Relaxed structures: amorphous C66H29Si5 at 1.727 g/cm³

A learned potential made each cell by melting and quenching, and DFT then relaxed it at 0 K.

A cell of the glass, at a fixed density (C82H36Si6), relaxed in r2SCAN+rVV10:
124
Lattice="10.4584 0 0 0 10.4584 0 0 0 10.4584" pbc="T T T"
C 6.248 10.114 0.093
C 6.777 4.682 0.2
H 2.791 0.842 0.323
C 1.871 2.761 0.38
C 5.269 4.924 0.389
H 1.028 4.642 0.503
H 0.789 8.343 0.629
H 3.184 9.075 0.58
H 4.525 6.987 0.821
C 4.749 3.637 1.023
H 2.598 5.648 1.023
H 9.233 4.21 1.093
C 4.704 6.027 1.309
Si 6.607 1.506 1.513
C 6.115 10.159 1.631
C 7.132 4.234 1.681
C 3.354 5.442 1.787
C 2.338 2.904 1.858
C 5.97 3.143 1.883
C 3.569 3.931 1.991
C 8.711 3.939 2.017
H 5.21 9.727 2.05
H 0.624 4.165 2.14
C 8.271 1.366 2.199
C 7.382 9.553 2.248
C 9.142 2.471 2.317
C 5.731 6.285 2.406
C 8.582 10.444 2.36
C 0.024 2.155 2.535
C 6.82 5.475 2.488
C 0.407 0.77 2.609
C 2.733 1.598 2.568
C 1.048 3.307 2.645
C 9.952 10.104 2.621
H 3.044 5.95 2.688
C 7.26 8.256 2.66
C 1.815 0.535 2.775
C 8.334 7.344 2.834
C 9.75 7.521 2.873
C 0.03 8.746 2.896
C 8.021 6.013 2.988
C 9.174 5.116 3.108
C 10.312 6.214 3.133
C 5.975 7.594 3.072
C 3.892 1.589 3.331
Si 4.731 3.252 3.307
C 1.375 8.621 3.34
C 2.257 9.763 3.33
C 1.071 6.179 3.813
C 1.819 7.399 3.943
C 1.429 3.707 4.028
C 3.502 9.712 3.992
C 4.22 0.456 4.11
H 9.224 4.608 4.085
C 5.566 8.001 4.406
C 1.586 4.978 4.491
H 1.841 2.9 4.611
H 5.05 3.828 4.636
H 6.077 8.954 4.612
C 3.923 8.51 4.74
C 2.963 7.423 4.79
H 7.825 6.428 5.033
C 5.192 0.698 5.094
C 2.303 5.269 5.748
C 5.954 7.131 5.654
H 9.86 9.55 5.67
C 3.036 6.442 5.834
H 4.18 8.843 5.755
C 7.116 6.471 5.859
C 5.89 1.197 5.968
H 1.124 9.546 6.069
H 2.854 2.537 6.211
H 1.081 2.546 6.372
H 9.366 4.061 6.382
C 0.132 9.275 6.438
H 0.112 8.18 6.527
C 2.016 2.927 6.801
H 8.16 8.672 6.802
C 2.079 4.422 6.898
H 10.116 5.563 6.927
C 5.118 7.318 6.852
C 3.819 6.824 7.026
C 9.43 4.764 7.23
Si 6.367 2.181 7.365
Si 7.608 5.433 7.377
C 6.71 3.874 7.543
H 1.859 0.246 7.736
H 2.082 2.513 7.799
C 7.978 9.168 7.752
C 10.308 9.94 7.761
C 5.633 8.078 7.891
C 1.672 5.009 8.074
C 3.131 7.026 8.261
C 6.731 8.982 8.262
C 9.064 9.883 8.331
C 0.968 0.185 8.363
C 9.959 4.044 8.464
C 1.908 6.356 8.55
H 9.037 2.182 8.584
C 0.769 4.177 8.914
C 6.6 1.724 9.08
C 4.946 8.336 9.081
C 9.071 3.102 9.193
H 4.864 3.543 9.16
H 2.943 1.704 9.279
Si 7.234 3.443 9.283
C 3.626 7.92 9.274
H 8.892 10.376 9.285
C 1.085 6.886 9.54
C 5.986 9.234 9.541
C 1.037 0.757 9.578
H 0.125 6.419 9.709
Si 7.634 6.145 9.766
H 3.392 4.251 9.898
C 4.431 4 10.036
C 2.235 1.494 10.093
H 9.532 2.789 10.133
C 6.665 0.979 10.203
H 9.037 6.074 10.242
H 0.195 0.689 10.266
C 1.206 3.799 10.291
H 7.106 7.424 10.279
C 2.789 8.373 10.309
C 1.484 7.939 10.362

A cell of the glass, at a fixed density (C82H36Si6), relaxed in r2SCAN+rVV10:
124
Lattice="10.4584 0 0 0 10.4584 0 0 0 10.4584" pbc="T T T"
C 3.644 6.747 0.041
C 0.634 1.469 0.064
C 7.339 2.324 0.289
H 8.396 2.132 0.384
H 9.771 3.12 0.406
H 2.414 3.617 0.356
C 9.436 5.539 0.439
C 3.071 1.55 0.456
C 3.198 2.918 0.603
H 0.197 9.975 0.598
C 3.865 8.967 0.679
C 10.358 0.548 0.759
H 10.423 5.332 0.847
C 7.052 5.716 1.032
C 4.303 7.609 0.954
C 4.236 0.951 1.059
C 4.481 3.329 1.149
C 4.759 4.723 1.128
C 6.497 1.64 1.244
C 4.599 10.052 1.195
C 5.155 2.027 1.379
C 8.398 5.789 1.384
C 6.888 0.28 1.694
C 5.321 7.242 1.787
C 5.877 9.719 1.764
C 5.752 5.7 1.874
C 9.513 0.652 2.002
C 8.207 10.333 1.999
C 6.179 8.359 2.198
H 9.392 1.675 2.367
C 8.449 9.055 2.543
H 2.421 5.046 2.755
C 8.727 5.965 2.834
C 7.43 8.129 2.787
C 10.435 10.205 2.841
H 0.136 3.319 2.895
C 9.855 8.903 2.885
C 0.18 7.769 3.136
H 1.695 0.98 3.185
C 10.146 6.379 3.152
C 1.27 10.439 3.236
H 8.613 4.974 3.311
C 0.484 5.358 3.531
C 7.804 6.907 3.532
C 1.551 8.013 3.516
H 3.961 1.033 3.597
C 1.939 5.525 3.629
Si 5.66 5.132 3.731
C 2.067 9.353 3.681
C 0.096 3.965 3.776
C 2.386 6.912 3.816
C 3.348 9.559 4.292
C 3.913 0.476 4.541
Si 7.516 1.778 4.495
H 2.301 4.896 4.481
C 3.583 7.114 4.453
H 0.024 2.228 4.802
C 4.021 8.438 4.75
C 7.659 6.747 4.868
C 0.01 3.303 4.961
C 4.459 6.111 5.108
H 3.21 1.057 5.163
Si 7.059 3.971 5.232
Si 4.134 4.18 5.198
H 8.592 9.577 5.217
Si 5.604 0.636 5.438
H 7.256 7.578 5.427
C 8.128 5.551 5.626
C 5.077 8.35 5.729
Si 8.853 0.441 5.848
H 10.329 0.639 5.81
H 9.455 7.821 5.92
C 5.16 6.958 6.088
H 0.501 6.932 6.218
C 5.848 9.396 6.299
C 5.483 3.481 6.426
C 10.396 3.576 6.384
C 9.215 5.717 6.423
C 9.914 7.042 6.528
C 5.448 1.987 6.696
H 0.283 2.707 6.942
C 9.876 4.609 7.166
C 5.702 6.604 7.315
C 6.675 8.958 7.359
H 9.938 7.38 7.569
C 8.588 0.113 7.658
H 2.052 7.838 7.722
C 5.494 4.073 7.754
H 1.624 0.809 7.853
C 6.547 7.615 7.874
C 5.534 1.739 8.012
C 5.467 5.398 8.102
H 2.522 6.16 8.052
C 7.788 9.569 8.074
H 7.591 5.372 8.195
H 9.362 0.453 8.352
H 3.388 0.802 8.352
H 5.588 0.757 8.469
H 1.273 3.275 8.536
C 2.081 7.062 8.493
C 2.358 0.63 8.636
C 10.018 4.618 8.628
C 5.648 2.982 8.834
H 1.046 6.812 8.752
C 7.572 7.355 8.779
H 7.831 3.162 8.921
C 7.875 5.925 9.089
C 0.442 3.583 9.169
C 8.177 8.633 9.227
H 9.257 8.592 9.405
H 1.04 9.565 9.37
H 4.819 3.031 9.542
C 9.215 5.409 9.527
C 6.985 2.906 9.561
C 5.519 5.556 9.551
C 2.029 9.957 9.602
C 2.831 7.519 9.686
H 3.567 4.745 9.755
C 1.976 0.939 10.074
C 6.757 5.696 10.106
C 2.899 8.895 10.133
H 7.71 8.948 10.175
C 0.153 2.803 10.256
C 4.211 5.395 10.345

A cell of the glass, at a fixed density (C82H36Si7), relaxed in r2SCAN+rVV10:
125
Lattice="10.54 0 0 0 10.54 0 0 0 10.54" pbc="T T T"
C 0.107 8.967 0.032
C 3.292 8.042 0.138
C 4.127 2.465 0.204
C 8.399 10.056 0.34
C 3.091 3.612 0.353
C 0.944 7.923 0.504
C 6.139 0.499 0.579
H 3.698 4.485 0.644
C 3.801 1.175 0.667
C 9.373 9.077 0.705
C 4.791 0.224 0.913
C 7.13 10.069 0.914
H 2.779 0.935 0.951
H 10.359 2.657 1.135
C 0.159 3.689 1.328
H 7.981 3.396 1.488
C 3.499 8.619 1.479
C 4.537 9.545 1.634
C 0.766 7.367 1.815
C 9.05 8.204 1.795
Si 1.935 3.475 1.911
C 6.858 9.213 1.987
H 9.752 0.797 2.131
C 8.41 4.03 2.252
C 9.721 4.275 2.329
C 9.984 7.293 2.327
C 7.844 8.376 2.512
C 5.562 9.101 2.488
H 2.358 4.627 2.728
C 1.848 7.237 2.731
C 3.074 7.918 2.705
H 7.332 0.734 2.824
H 7.727 4.429 2.998
H 0.256 9.394 2.964
C 10.057 0.887 3.179
H 4.995 4.063 3.191
Si 1.344 1.687 3.389
C 9.621 6.468 3.429
C 10.216 5.1 3.527
H 4.054 5.508 3.544
H 0.762 5.098 3.577
C 5.293 8.353 3.638
C 7.609 1.302 3.696
H 1.586 6.822 3.699
H 4.607 1.17 3.812
C 7.63 7.786 3.787
C 10.399 10.012 3.762
C 3.959 7.961 3.907
C 8.93 1.515 3.985
C 4.649 4.718 3.998
C 8.544 6.798 4.211
H 9.533 9.521 4.22
H 9.857 4.626 4.443
C 5.204 1.762 4.498
C 6.58 1.848 4.529
H 2.925 3.526 4.503
H 5.528 5.172 4.462
C 6.391 8 4.455
Si 1.233 10.482 4.927
C 3.832 3.902 4.984
H 8.295 6.18 5.071
C 9.292 2.259 5.173
C 3.783 7.423 5.226
Si 0.553 2.266 5.483
C 4.626 2.66 5.542
C 6.984 2.706 5.64
C 6.165 7.639 5.83
C 8.343 2.889 5.942
C 2.533 7.07 5.883
C 5.855 3.251 6.223
C 4.833 7.266 6.155
H 6.523 10.265 6.185
C 3.367 4.585 6.342
C 2.329 5.781 6.383
C 1.798 9.609 6.41
C 7.553 10.126 6.49
H 8.19 0.461 6.552
C 3.685 2.168 6.647
C 1.737 8.134 6.578
H 4.161 0.051 6.708
H 8.634 3.48 6.807
C 7.096 7.794 6.84
C 8.039 8.903 6.834
C 5.77 4.414 7.01
C 4.603 5.129 7.017
H 10 9.681 7.096
C 3.114 3.294 7.18
C 9.404 8.786 7.224
C 3.609 0.773 7.316
H 6.675 4.844 7.436
C 4.531 6.532 7.446
C 0.853 7.352 7.379
C 1.358 5.954 7.492
C 10.013 7.611 7.547
C 2.067 0.157 7.557
Si 1.195 1.867 7.639
H 0.582 5.187 7.591
H 9.387 6.738 7.735
H 6.944 7.261 7.778
H 5.56 8.838 8.117
H 4.093 0.816 8.302
C 2.407 3.085 8.456
C 4.07 6.795 8.704
C 10.382 1.794 8.833
C 1.639 9.973 8.832
H 2.991 2.297 8.95
Si 2.459 5.942 9.148
C 5.062 8.975 9.066
H 2.292 9.159 9.09
C 9.742 3.023 9.153
C 9.989 0.591 9.405
C 4.245 8.01 9.52
H 5.217 9.916 9.545
C 0.436 9.999 9.521
C 8.423 2.973 9.59
C 2.182 4.091 9.627
H 7.881 3.893 9.798
C 7.841 1.748 9.941
H 5.703 3.637 9.863
H 10.354 5.658 9.917
C 8.719 0.605 10.033
Si 0.296 4.254 10.062
C 5.454 2.674 10.303
C 6.462 1.673 10.423
C 2.131 7.362 10.378

A cell of the glass, at a fixed density (C82H36Si6), relaxed in r2SCAN+rVV10:
124
Lattice="10.4584 0 0 0 10.4584 0 0 0 10.4584" pbc="T T T"
C 9.571 0.777 0.09
H 0.544 7.809 0.074
C 7.317 10.315 0.231
C 5.716 5.317 0.461
C 0.961 5.736 0.51
H 1.591 3.69 0.637
C 4.977 6.521 0.58
C 1.833 0.498 0.809
C 3.736 9.085 0.893
C 4.258 1.025 1.218
C 9.894 10.436 1.208
C 5.462 4.212 1.315
H 7.886 4.864 1.334
C 7.655 9.515 1.292
C 3.151 10.433 1.388
H 4.414 4.04 1.552
C 0.783 10.454 1.607
H 8.56 3.277 1.747
H 6.902 8.863 1.716
C 4.513 6.918 1.82
C 8.95 9.584 1.857
C 6.415 3.429 1.952
C 7.797 4.022 2.02
C 0.734 5.97 1.986
H 0.579 7.049 2.035
C 3.872 8.154 1.998
H 2.877 5.531 2.29
C 5.075 1.198 2.503
H 5.586 0.221 2.618
H 4.728 6.298 2.686
C 6.191 2.237 2.75
C 1.212 9.84 2.786
C 1.98 5.601 2.91
C 2.702 9.994 2.917
C 9.392 8.81 2.957
H 6.686 7.577 3.117
C 3.174 8.557 3.127
Si 9.901 5.343 3.289
C 0.31 8.934 3.405
C 8.128 4.499 3.466
C 7.543 7.025 3.493
H 4.389 4.002 3.585
C 8.78 7.639 3.583
C 1.762 4.338 3.73
C 7.103 2.011 3.787
Si 3.742 1.012 3.914
C 7.265 5.649 3.998
C 0.473 4.083 4.059
Si 2.377 7.206 4.149
C 0.651 7.796 4.188
C 8.05 3.128 4.318
Si 3.269 3.366 4.304
C 9.889 6.953 4.339
H 9.187 0.651 4.382
C 7.104 0.841 4.728
C 6.294 5.431 4.938
C 8.384 0.38 5.062
Si 9.877 3.08 5.147
H 5.641 6.262 5.217
H 9.64 6.694 5.372
C 4.573 0.43 5.468
C 5.964 0.385 5.592
C 6.224 4.191 5.692
C 7.549 3.465 5.768
C 0.689 1.858 5.861
Si 0.967 0.071 6.098
C 3.681 3.88 6.133
H 3.483 4.966 6.131
C 8.7 10.01 6.173
H 7.385 2.522 6.289
C 5.138 3.585 6.253
H 8.921 5.15 6.269
C 1.704 2.488 6.418
C 8.835 4.068 6.402
C 10.006 9.55 6.531
H 5.336 2.634 6.721
C 2.447 9.879 6.796
C 3.873 10.396 6.764
C 6.448 -0.001 6.939
C 2.669 3.148 7.036
H 4.458 9.484 6.987
C 7.671 9.778 7.105
H 1.716 5.46 7.158
C 2.223 8.627 7.438
H 8.95 3.854 7.467
C 10.192 8.535 7.529
H 6.793 5.88 7.73
H 5.121 7.659 7.809
H 3.117 8.09 7.753
C 1.028 8.01 7.851
C 5.801 0.705 8.013
C 4.388 0.8 7.996
C 7.868 8.826 8.136
H 5.362 4.99 8.191
C 1.529 5.539 8.225
C 9.031 8.117 8.246
H 6.095 2.753 8.43
C 2.278 3.159 8.508
C 6.05 5.781 8.528
C 6.556 1.779 8.611
C 1.129 6.781 8.737
C 5.29 7.049 8.692
H 7.038 8.603 8.793
H 10.327 2.095 9.028
H 9.109 7.312 8.968
C 3.756 1.33 9.115
C 1.695 4.399 9.052
C 2.429 1.949 9.216
C 7.746 1.801 9.257
H 8.288 2.743 9.306
H 4.064 9.376 9.281
H 7.227 4.38 9.698
C 6.741 5.348 9.821
C 0.128 1.501 9.899
C 4.827 7.441 9.907
C 8.217 0.773 10.104
H 7.519 6.094 10.06
C 0.84 6.85 10.109
C 4.17 8.714 10.127
C 1.501 1.366 10.2
H 6.297 10.295 10.329
H 5.272 2.295 10.398
C 1.418 4.532 10.431
C 4.475 1.567 10.451

A cell of the glass, at a fixed density (C82H36Si6), relaxed in r2SCAN+rVV10:
124
Lattice="10.4584 0 0 0 10.4584 0 0 0 10.4584" pbc="T T T"
C 0.878 8.598 0.285
H 1.668 1.711 0.418
C 4.366 1.67 0.408
H 8.417 2.943 0.351
C 5.731 1.51 0.467
C 10.064 9.224 0.474
C 4.075 7.311 0.58
H 4.493 8.315 0.63
C 4.937 6.148 0.883
H 6.756 7.125 0.87
C 3.919 5.025 1.004
C 6.27 6.158 1.026
C 7.559 10.439 1.034
H 0.171 3.189 1.057
Si 7.347 4.685 1.2
C 6.269 0.509 1.311
C 2.097 1.186 1.262
C 3.489 1.043 1.354
Si 9.573 5.358 1.393
C 1.318 7.748 1.475
H 4.184 4.174 1.621
C 9.328 8.906 1.687
Si 2.788 6.587 1.794
C 0.245 3.902 1.891
H 1.295 4.234 1.878
C 8.139 9.567 2.017
H 0.201 0.718 2.134
C 1.277 0.641 2.232
H 1.797 8.483 2.169
C 5.415 10.335 2.279
C 4.035 0.217 2.369
H 6.961 3.826 2.356
Si 10.162 7.392 2.372
H 4.73 3.206 3.008
H 9.398 2.729 3.164
C 10.411 3.155 3.208
C 5.971 9.451 3.223
H 0.653 2.33 3.305
C 7.398 9.474 3.306
C 1.811 10.44 3.33
C 3.183 10.171 3.403
H 6.711 1.779 3.803
H 6.663 6.335 3.829
H 10.334 7.314 3.837
Si 3.094 5.934 4.118
C 5.078 8.753 4.136
H 1.153 10.044 4.097
Si 4.478 3.961 4.259
C 3.707 9.217 4.346
C 0.072 4.008 4.414
H 8.504 4.622 4.469
H 9.758 9.015 4.49
C 7.888 9.912 4.601
C 5.229 7.531 4.807
C 6.667 1.658 4.886
C 9.502 4.717 4.892
C 6.436 6.618 4.873
H 3.708 3.009 5.092
C 9.134 9.661 5.099
H 7.286 7.246 5.165
C 1.236 4.08 5.336
C 6.06 4.117 5.256
C 3.008 8.388 5.26
C 6.932 0.305 5.404
C 3.934 7.192 5.378
C 1.752 5.476 5.565
H 2.648 0.496 5.653
H 0.966 2.07 5.712
C 6.448 2.744 5.684
C 6.541 5.323 5.73
C 9.75 5.714 5.899
C 0.557 6.346 5.875
C 1.451 2.977 6.075
C 1.802 8.569 6.128
C 0.666 7.691 6.275
C 9.571 9.738 6.478
C 6.335 10.238 6.523
H 4.816 1.22 6.565
H 9.384 2.254 6.556
C 3.816 6.393 6.598
C 2.354 0.393 6.691
H 6.54 2.525 6.738
C 2.709 5.665 6.75
C 8.73 6.171 6.742
C 9.914 8.296 6.782
C 7.504 5.317 6.884
H 6.662 9.258 6.863
C 1.728 9.708 7.065
C 5.228 0.409 7.159
C 8.84 7.489 7.194
C 2.197 2.78 7.303
C 9.545 0.232 7.448
C 9.124 1.627 7.409
H 4.509 6.554 7.419
C 2.664 1.484 7.575
H 8.009 7.948 7.724
H 6.242 4.031 7.859
C 7.263 4.409 7.873
H 2.566 7.794 8.007
C 2.335 5.211 8.121
C 2.498 3.739 8.25
H 1.288 5.514 8.311
C 4.606 0.216 8.355
C 8.43 2.15 8.452
C 0.996 9.614 8.455
C 3.561 1.226 8.624
C 10.21 10.216 8.685
C 8.165 3.671 8.835
H 9.142 4.164 8.889
H 6.007 2.498 9.111
C 2.595 7.974 9.078
H 4.975 9.982 9.109
C 3.192 5.718 9.268
C 3.171 3.433 9.447
C 7.774 1.341 9.462
C 1.567 8.826 9.513
C 3.697 2.167 9.66
C 3.314 7.04 9.765
C 9.533 10.099 9.943
C 6.632 2.186 9.953
C 3.475 4.683 10.113
C 8.256 0.282 10.231
C 7.569 3.416 10.273
H 9.994 5.672 10.443
